Relaxed structures from a DFT study of these cases:
- the reaction Al(Me2amd)* + F* + H(Me2amd)(g) → Al(Me2amd)2* + HF(g) (Me2amd = N,N'-dimethylacetamidinate) at a top Al atom (originally bonded to 5 F) on amorphous AlF3
- the reaction Al(Me2amd)2* + F* → Al vacancy + AlF(Me2amd)2(g) (Me2amd = N,N'-dimethylacetamidinate) at a top Al atom (originally bonded to 5 F) on amorphous AlF3
- the reaction Al* + 3 F* → Al vacancy + AlF3(g) at a top Al atom (originally bonded to 5 F) on amorphous AlF3
- the reaction Al* + 3 F* + 2 H(Me2amd)(g) → Al vacancy + AlF(Me2amd)2(g) + 2 HF(g) (Me2amd = N,N'-dimethylacetamidinate) at a top Al atom (originally bonded to 5 F) on amorphous AlF3
- a top Al atom (originally bonded to 5 F) carrying 1 Me2amd (the surface has 1 F fewer; Me2amd = N,N'-dimethylacetamidinate) on amorphous AlF3
- a top Al atom (originally bonded to 5 F) carrying 2 Me2amd (the surface has 2 F fewer; Me2amd = N,N'-dimethylacetamidinate) on amorphous AlF3

They can include metastable forms and reference structures, such as a clean host or a free molecule. Learned potentials proposed many of the starting structures, and made any amorphous part.

A slab (Al26C8F76H18N4), relaxed in r2SCAN+rVV10 with the first 46 atoms held:
132
Lattice="11.8 0 0 0 11.8 0 0 0 30" pbc="T T F"
F 4.232 4.825 6
F 7.532 1.779 6.13
F 10.342 5.325 6.443
F 2.016 9.974 6.829
F 7.903 9.888 6.899
Al 4.697 4.267 7.444
F 6.122 3.341 7.53
Al 11.364 5.458 7.707
F 3.71 11.646 7.723
Al 7.35 1.844 7.753
F 1.009 4.67 7.779
F 11.747 7.155 7.963
F 8.115 0.281 8.149
F 3.412 3.431 8.271
Al 2.283 10.611 8.316
F 5.844 1.202 8.478
F 8.47 3.032 8.482
Al 7.776 10.323 8.475
F 5.192 5.487 8.572
F 8.336 5.902 8.649
F 10.634 9.55 8.709
F 6.002 10.549 8.81
F 1.229 0.101 8.916
F 10.462 4.67 9.047
F 7.917 8.578 9.028
F 1.334 9.37 9.172
Al 4.735 11.797 9.189
F 10.519 0.716 9.45
Al 11.653 8.364 9.37
F 3.644 1.397 9.634
Al 8.75 4.389 9.651
F 3.485 10.546 9.693
F 10.215 7.314 9.765
F 1.349 2.265 10.023
F 6.98 4.283 10.031
F 1.316 7.132 9.981
Al 8.42 7.184 9.966
Al 3.026 3.008 10.056
Al 0.193 0.911 10.197
F 8.186 10.702 10.195
F 4.612 3.821 10.345
F 2.213 4.594 10.252
F 6.625 6.798 10.317
F 7.722 1.379 10.414
Al 5.566 5.362 10.387
F 4.015 6.357 10.532
F 5.342 0.247 10.86
F 8.822 5.68 10.91
F 9.303 3.333 10.983
F 11.468 8.992 11.091
Al 2.305 6.203 11.183
F 0.546 11.395 11.322
Al 8.444 0.212 11.369
F 11.214 1.866 11.513
F 8.544 8.086 11.538
F 3.23 2.47 11.76
F 9.921 11.115 11.815
F 0.716 5.902 11.923
F 5.309 9.876 12.012
F 5.844 5.127 12.138
F 2.465 7.634 12.254
Al 11.401 10.188 12.392
Al 10.066 2.809 12.536
F 5.313 7.501 12.515
F 7.128 11.613 12.493
F 8.979 1.415 12.604
F 11.104 4.208 12.572
F 3.076 5.204 12.599
Al 5.302 11.575 12.575
F 3.456 11.737 12.567
F 10.187 6.661 12.874
F 1.346 1.713 13.008
F 1.093 9.514 13.068
Al 3.155 1.588 13.308
F 7.634 6.445 13.283
Al 8.88 7.827 13.321
F 10.135 9.178 13.265
F 5.016 1.366 13.393
Al 11.624 5.701 13.438
Al 5.929 6.224 13.535
F 7.352 8.961 13.502
F 8.956 3.764 13.64
Al 5.497 8.978 13.561
F 11.568 11.428 13.765
F 3.748 9.019 13.878
F 10.955 2.157 14.02
F 0.52 7.218 14.045
Al 2.076 8.235 13.984
F 3.272 3.136 14.146
F 1.191 4.771 14.199
F 5.53 10.687 14.183
F 4.921 5.157 14.415
Al 0.535 1.051 14.461
Al 2.988 4.935 14.453
F 2.928 6.736 14.563
F 2.372 0.769 14.749
F 5.764 7.588 14.766
H 6.923 1.794 14.904
F 10.608 5.257 14.854
N 9.038 7.63 15.267
H 8.107 0.593 15.408
Al 9.191 4.274 15.377
H 10.818 8.73 15.45
F 1.743 8.948 15.467
C 7.582 1.504 15.721
N 7.914 5.637 15.834
H 9.368 9.697 15.757
C 9.827 8.712 15.898
N 8.489 2.588 15.998
F 0.174 1.074 16.076
F 3.003 4.694 16.111
C 8.274 6.918 16.095
H 6.561 4.099 16.294
H 6.952 1.252 16.583
C 6.855 5.062 16.699
H 5.962 5.687 16.719
C 9.421 2.544 16.949
N 10.134 3.667 16.926
H 9.969 8.534 16.961
H 9.741 0.481 17.305
H 0.003 4.812 17.362
H 6.692 7.382 17.437
C 7.768 7.54 17.369
H 7.953 8.607 17.404
H 0.255 3.084 17.576
C 11.331 3.892 17.706
H 7.203 4.905 17.724
C 9.609 1.4 17.878
H 8.212 7.067 18.248
H 8.717 1.282 18.499
H 10.48 1.537 18.512
H 11.113 4.003 18.773

A slab (Al26C8F76H18N4), relaxed in r2SCAN+rVV10 with the first 46 atoms held:
132
Lattice="11.8 0 0 0 11.8 0 0 0 30" pbc="T T F"
F 4.232 4.825 6
F 7.532 1.779 6.13
F 10.342 5.325 6.443
F 2.016 9.974 6.829
F 7.903 9.888 6.899
Al 4.697 4.267 7.444
F 6.122 3.341 7.53
Al 11.364 5.458 7.707
F 3.71 11.646 7.723
Al 7.35 1.844 7.753
F 1.009 4.67 7.779
F 11.747 7.155 7.963
F 8.115 0.281 8.149
F 3.412 3.431 8.271
Al 2.283 10.611 8.316
F 5.844 1.202 8.478
F 8.47 3.032 8.482
Al 7.776 10.323 8.475
F 5.192 5.487 8.572
F 8.336 5.902 8.649
F 10.634 9.55 8.709
F 6.002 10.549 8.81
F 1.229 0.101 8.916
F 10.462 4.67 9.047
F 7.917 8.578 9.028
F 1.334 9.37 9.172
Al 4.735 11.797 9.189
F 10.519 0.716 9.45
Al 11.653 8.364 9.37
F 3.644 1.397 9.634
Al 8.75 4.389 9.651
F 3.485 10.546 9.693
F 10.215 7.314 9.765
F 1.349 2.265 10.023
F 6.98 4.283 10.031
F 1.316 7.132 9.981
Al 8.42 7.184 9.966
Al 3.026 3.008 10.056
Al 0.193 0.911 10.197
F 8.186 10.702 10.195
F 4.612 3.821 10.345
F 2.213 4.594 10.252
F 6.625 6.798 10.317
F 7.722 1.379 10.414
Al 5.566 5.362 10.387
F 4.015 6.357 10.532
F 5.329 0.22 10.87
F 8.839 5.683 10.906
F 9.294 3.311 10.954
F 11.457 8.997 11.102
Al 2.298 6.202 11.185
F 0.542 11.4 11.328
Al 8.425 0.201 11.368
F 11.212 1.87 11.507
F 8.593 8.185 11.464
F 3.235 2.455 11.758
F 9.911 11.107 11.815
F 0.686 5.909 11.908
F 5.274 9.825 12.021
F 5.896 5.103 12.162
F 2.433 7.632 12.266
Al 11.392 10.201 12.397
Al 10.044 2.803 12.5
F 11.037 4.232 12.536
F 7.11 11.595 12.492
F 8.976 1.396 12.596
F 3.005 5.189 12.587
F 5.333 7.402 12.628
Al 5.276 11.53 12.582
F 3.431 11.72 12.57
F 10.187 6.724 12.858
F 1.333 1.732 13.002
F 7.686 6.532 13.048
F 1.068 9.518 13.086
Al 8.852 7.886 13.225
Al 3.146 1.579 13.306
F 10.118 9.208 13.312
F 5.001 1.327 13.414
Al 11.588 5.707 13.41
F 8.842 3.74 13.538
F 7.354 8.985 13.468
Al 5.466 8.92 13.571
Al 6.097 6.138 13.675
F 11.549 11.455 13.768
F 3.715 8.993 13.898
F 10.927 2.193 13.997
Al 2.041 8.23 13.999
F 3.246 3.129 14.138
F 0.468 7.212 14.06
F 1.125 4.763 14.195
F 5.509 10.646 14.183
Al 2.946 4.937 14.431
F 4.812 5.2 14.353
Al 0.513 1.085 14.451
F 2.843 6.728 14.589
F 2.336 0.767 14.747
H 7.462 1.386 14.751
F 10.478 5.218 14.779
F 5.793 7.645 14.839
Al 8.986 4.328 15.233
N 8.833 7.518 15.207
N 7.447 5.587 15.391
H 10.638 8.547 15.458
F 1.688 8.947 15.479
H 8.786 0.562 15.575
C 8.011 1.329 15.689
H 6.22 3.953 15.898
C 8.019 6.776 15.914
C 9.664 8.495 15.94
H 9.217 9.493 15.915
N 8.578 2.624 15.976
F 0.137 1.153 16.065
F 2.957 4.669 16.092
C 6.54 4.882 16.361
H 7.31 1.002 16.464
H 5.641 5.461 16.57
N 9.648 4.189 17.047
H 9.831 8.198 16.971
C 9.284 2.907 17.071
H 7.056 4.648 17.292
C 7.68 7.139 17.327
H 6.62 6.969 17.499
H 7.895 8.181 17.532
H 10.931 5.731 17.569
H 10.592 1.452 17.823
H 11.597 4.135 17.876
C 10.678 4.727 17.91
H 8.229 6.512 18.035
C 9.655 1.93 18.123
H 8.897 1.155 18.222
H 10.35 4.797 18.953
H 9.808 2.421 19.082

A slab (Al26C8F76H18N4), relaxed in r2SCAN+rVV10 with the first 46 atoms held:
132
Lattice="11.8 0 0 0 11.8 0 0 0 30" pbc="T T F"
F 4.232 4.825 6
F 7.532 1.779 6.13
F 10.342 5.325 6.443
F 2.016 9.974 6.829
F 7.903 9.888 6.899
Al 4.697 4.267 7.444
F 6.122 3.341 7.53
Al 11.364 5.458 7.707
F 3.71 11.646 7.723
Al 7.35 1.844 7.753
F 1.009 4.67 7.779
F 11.747 7.155 7.963
F 8.115 0.281 8.149
F 3.412 3.431 8.271
Al 2.283 10.611 8.316
F 5.844 1.202 8.478
F 8.47 3.032 8.482
Al 7.776 10.323 8.475
F 5.192 5.487 8.572
F 8.336 5.902 8.649
F 10.634 9.55 8.709
F 6.002 10.549 8.81
F 1.229 0.101 8.916
F 10.462 4.67 9.047
F 7.917 8.578 9.028
F 1.334 9.37 9.172
Al 4.735 11.797 9.189
F 10.519 0.716 9.45
Al 11.653 8.364 9.37
F 3.644 1.397 9.634
Al 8.75 4.389 9.651
F 3.485 10.546 9.693
F 10.215 7.314 9.765
F 1.349 2.265 10.023
F 6.98 4.283 10.031
F 1.316 7.132 9.981
Al 8.42 7.184 9.966
Al 3.026 3.008 10.056
Al 0.193 0.911 10.197
F 8.186 10.702 10.195
F 4.612 3.821 10.345
F 2.213 4.594 10.252
F 6.625 6.798 10.317
F 7.722 1.379 10.414
Al 5.566 5.362 10.387
F 4.015 6.357 10.532
F 5.341 0.248 10.86
F 8.824 5.681 10.91
F 9.304 3.332 10.983
F 11.478 8.988 11.087
Al 2.301 6.204 11.186
F 0.544 11.393 11.318
Al 8.444 0.211 11.368
F 11.218 1.867 11.512
F 8.551 8.096 11.528
F 3.227 2.471 11.759
F 9.917 11.102 11.818
F 0.702 5.915 11.925
F 5.289 9.877 12.012
F 5.84 5.132 12.145
F 2.461 7.633 12.26
Al 11.408 10.183 12.387
Al 10.071 2.806 12.533
F 5.297 7.497 12.526
F 7.124 11.614 12.491
F 8.987 1.408 12.603
F 11.098 4.214 12.572
F 3.067 5.206 12.6
Al 5.296 11.575 12.574
F 3.45 11.739 12.57
F 10.152 6.656 12.923
F 1.345 1.7 13.004
F 1.103 9.519 13.065
Al 3.153 1.591 13.308
F 7.628 6.465 13.264
Al 8.851 7.848 13.311
F 10.164 9.15 13.251
F 5.013 1.367 13.39
Al 11.617 5.706 13.444
F 7.338 8.985 13.465
F 8.962 3.747 13.638
Al 5.932 6.229 13.552
Al 5.481 8.979 13.56
F 11.561 11.424 13.757
F 3.737 9.02 13.888
F 10.964 2.159 14.022
F 0.506 7.224 14.049
Al 2.065 8.237 13.992
F 3.27 3.14 14.14
F 1.183 4.772 14.193
F 5.521 10.689 14.182
F 4.908 5.171 14.428
Al 0.534 1.04 14.46
Al 2.979 4.937 14.455
F 2.913 6.736 14.573
F 2.37 0.779 14.757
H 6.955 1.784 14.808
F 5.776 7.605 14.769
F 10.613 5.255 14.869
H 9.224 9.835 15.137
N 8.927 7.759 15.288
Al 9.198 4.251 15.37
F 1.731 8.954 15.473
H 7.879 0.582 15.703
C 7.438 1.583 15.762
N 7.98 5.649 15.805
C 9.443 9.031 15.835
N 8.427 2.602 16.004
H 10.529 8.987 15.962
F 0.158 1.022 16.073
F 2.971 4.679 16.11
H 6.395 4.331 16.211
C 8.459 6.885 16.16
H 6.654 1.563 16.53
C 6.944 5.113 16.729
H 8.979 9.296 16.779
N 10.128 3.61 16.909
C 9.351 2.53 16.959
H 6.228 5.888 17.002
H 0.104 4.614 17.271
H 9.998 0.574 17.401
H 7.358 4.67 17.641
C 8.472 7.222 17.631
H 0.166 2.901 17.665
C 11.331 3.789 17.693
C 9.495 1.398 17.911
H 9.445 7.626 17.908
H 7.718 7.97 17.887
H 8.516 1.054 18.247
H 8.289 6.339 18.232
H 11.109 4.033 18.738
H 10.104 1.677 18.768

A slab (Al26C8F76H18N4), relaxed in r2SCAN+rVV10 with the first 46 atoms held:
132
Lattice="11.8 0 0 0 11.8 0 0 0 30" pbc="T T F"
F 4.232 4.825 6
F 7.532 1.779 6.13
F 10.342 5.325 6.443
F 2.016 9.974 6.829
F 7.903 9.888 6.899
Al 4.697 4.267 7.444
F 6.122 3.341 7.53
Al 11.364 5.458 7.707
F 3.71 11.646 7.723
Al 7.35 1.844 7.753
F 1.009 4.67 7.779
F 11.747 7.155 7.963
F 8.115 0.281 8.149
F 3.412 3.431 8.271
Al 2.283 10.611 8.316
F 5.844 1.202 8.478
F 8.47 3.032 8.482
Al 7.776 10.323 8.475
F 5.192 5.487 8.572
F 8.336 5.902 8.649
F 10.634 9.55 8.709
F 6.002 10.549 8.81
F 1.229 0.101 8.916
F 10.462 4.67 9.047
F 7.917 8.578 9.028
F 1.334 9.37 9.172
Al 4.735 11.797 9.189
F 10.519 0.716 9.45
Al 11.653 8.364 9.37
F 3.644 1.397 9.634
Al 8.75 4.389 9.651
F 3.485 10.546 9.693
F 10.215 7.314 9.765
F 1.349 2.265 10.023
F 6.98 4.283 10.031
F 1.316 7.132 9.981
Al 8.42 7.184 9.966
Al 3.026 3.008 10.056
Al 0.193 0.911 10.197
F 8.186 10.702 10.195
F 4.612 3.821 10.345
F 2.213 4.594 10.252
F 6.625 6.798 10.317
F 7.722 1.379 10.414
Al 5.566 5.362 10.387
F 4.015 6.357 10.532
F 5.311 0.171 10.886
F 8.824 5.679 10.907
F 9.318 3.323 10.978
Al 2.291 6.215 11.124
F 11.523 8.993 11.073
F 0.609 11.402 11.314
Al 8.437 0.205 11.371
F 11.231 1.856 11.521
F 8.545 8.136 11.505
F 9.979 11.165 11.741
F 3.25 2.476 11.797
F 0.742 5.881 11.947
F 5.873 5.059 12.148
F 5.264 9.74 12.065
F 2.494 7.549 12.32
F 3.062 5.12 12.431
Al 11.446 10.21 12.351
Al 10.067 2.789 12.547
F 7.109 11.562 12.486
F 8.978 1.386 12.607
F 11.115 4.195 12.559
Al 5.283 11.452 12.601
F 3.428 11.677 12.573
F 5.393 7.303 12.671
F 10.235 6.768 12.754
F 1.372 1.702 13.021
F 1.126 9.481 13.065
F 10.157 9.263 13.16
Al 3.165 1.534 13.315
F 7.781 6.54 13.298
Al 8.927 7.921 13.314
F 4.979 1.291 13.426
Al 11.523 5.723 13.41
F 7.357 8.982 13.513
F 8.986 3.687 13.637
Al 5.54 8.811 13.622
Al 6.135 5.967 13.703
F 11.617 11.408 13.747
F 10.977 2.112 14.014
F 0.498 7.195 14.047
Al 2.051 8.194 14.017
F 3.781 8.811 13.99
Al 2.926 4.93 14.121
F 1.174 4.723 14.232
F 5.488 10.582 14.204
F 3.187 3.159 14.254
F 4.643 5.187 14.418
Al 0.536 1.033 14.464
F 6.968 4.692 14.555
F 10.447 5.335 14.745
F 2.744 6.571 14.714
F 2.397 0.759 14.766
F 5.897 7.458 14.875
H 7.458 1.014 15.104
N 9.275 7.923 15.227
Al 8.815 4.458 15.307
H 11.1 8.979 15.267
H 6.221 2.231 15.402
F 1.737 8.907 15.5
H 9.694 10.026 15.515
C 10.117 9.037 15.725
C 7.113 1.769 15.824
F 0.219 1.038 16.087
N 8.095 2.793 16.061
N 8.233 6.072 16.239
C 8.545 7.356 16.209
H 6.821 1.246 16.741
N 9.964 3.676 16.684
C 9.174 2.622 16.819
H 10.286 8.951 16.796
H 9.461 0.533 17.052
H 11.616 4.84 17.082
H 6.299 6.099 17.136
H 8.157 9.289 17.087
H 7.161 4.564 17.219
H 0.116 3.102 17.255
C 7.284 5.644 17.278
C 8.027 8.239 17.323
C 11.182 3.898 17.419
H 6.962 8.05 17.459
C 9.427 1.43 17.674
H 10.372 1.508 18.203
H 7.641 5.89 18.28
H 8.513 8.03 18.279
H 8.611 1.303 18.39
H 11.009 3.984 18.498

A slab (Al26C8F76H18N4), relaxed in r2SCAN+rVV10 with the first 46 atoms held:
132
Lattice="11.8 0 0 0 11.8 0 0 0 30" pbc="T T F"
F 4.232 4.825 6
F 7.532 1.779 6.13
F 10.342 5.325 6.443
F 2.016 9.974 6.829
F 7.903 9.888 6.899
Al 4.697 4.267 7.444
F 6.122 3.341 7.53
Al 11.364 5.458 7.707
F 3.71 11.646 7.723
Al 7.35 1.844 7.753
F 1.009 4.67 7.779
F 11.747 7.155 7.963
F 8.115 0.281 8.149
F 3.412 3.431 8.271
Al 2.283 10.611 8.316
F 5.844 1.202 8.478
F 8.47 3.032 8.482
Al 7.776 10.323 8.475
F 5.192 5.487 8.572
F 8.336 5.902 8.649
F 10.634 9.55 8.709
F 6.002 10.549 8.81
F 1.229 0.101 8.916
F 10.462 4.67 9.047
F 7.917 8.578 9.028
F 1.334 9.37 9.172
Al 4.735 11.797 9.189
F 10.519 0.716 9.45
Al 11.653 8.364 9.37
F 3.644 1.397 9.634
Al 8.75 4.389 9.651
F 3.485 10.546 9.693
F 10.215 7.314 9.765
F 1.349 2.265 10.023
F 6.98 4.283 10.031
F 1.316 7.132 9.981
Al 8.42 7.184 9.966
Al 3.026 3.008 10.056
Al 0.193 0.911 10.197
F 8.186 10.702 10.195
F 4.612 3.821 10.345
F 2.213 4.594 10.252
F 6.625 6.798 10.317
F 7.722 1.379 10.414
Al 5.566 5.362 10.387
F 4.015 6.357 10.532
F 5.329 0.193 10.877
F 8.823 5.687 10.91
F 9.29 3.332 10.989
F 11.479 9.001 11.093
Al 2.286 6.199 11.186
F 0.568 11.414 11.325
Al 8.434 0.201 11.363
F 11.219 1.9 11.501
F 8.579 8.186 11.465
F 3.247 2.445 11.757
F 9.945 11.133 11.783
F 0.657 5.904 11.892
F 5.303 9.79 12.052
F 5.886 5.085 12.155
F 2.449 7.63 12.264
Al 11.431 10.215 12.377
Al 10.046 2.788 12.535
F 7.126 11.575 12.49
F 8.976 1.385 12.602
F 10.972 4.26 12.645
F 2.986 5.192 12.576
F 5.343 7.379 12.638
Al 5.295 11.501 12.596
F 3.453 11.693 12.582
F 10.175 6.726 12.789
F 1.359 1.68 12.995
F 1.14 9.557 13.038
F 7.711 6.573 13.171
Al 8.897 7.918 13.22
Al 3.172 1.567 13.306
F 10.168 9.243 13.264
F 5.015 1.307 13.419
Al 11.547 5.764 13.411
F 7.407 8.991 13.496
Al 5.518 8.875 13.604
F 8.882 3.653 13.651
Al 6.054 6.067 13.661
F 11.577 11.424 13.778
F 10.96 2.129 13.986
F 0.45 7.288 13.991
Al 2.053 8.256 13.98
F 3.767 8.936 13.954
F 3.226 3.128 14.13
F 1.089 4.789 14.114
F 5.544 10.612 14.204
Al 2.9 4.94 14.422
F 4.689 5.257 14.391
Al 0.556 1.044 14.459
F 2.749 6.73 14.614
F 7.037 4.971 14.711
F 2.377 0.749 14.753
F 5.918 7.554 14.84
H 8.68 1.171 15.196
Al 8.655 4.48 15.229
N 10.365 5.543 15.181
N 9.362 7.688 15.166
F 1.664 8.981 15.453
H 8.3 9.471 15.45
H 11.147 3.637 15.683
C 10.185 6.838 15.722
H 10.021 9.609 15.823
C 9.147 8.957 15.894
F 0.18 1.148 16.068
F 2.731 4.648 16.076
C 11.141 4.635 16.114
C 8.604 1.484 16.236
H 0.378 4.934 16.237
N 8.505 2.926 16.276
H 7.718 1.006 16.662
H 9.498 1.123 16.756
H 0.191 6.797 16.842
C 10.987 7.208 16.925
H 8.923 8.771 16.944
H 11.085 8.281 17.034
H 10.656 4.591 17.088
N 8.177 4.927 17.085
C 8.077 3.626 17.33
H 7.304 6.801 17.259
H 10.535 6.79 17.83
C 7.507 5.93 17.883
H 6.546 5.583 18.271
H 6.465 2.776 18.414
C 7.52 3.021 18.57
H 8.119 6.259 18.733
H 8.042 2.097 18.815
H 7.588 3.71 19.409
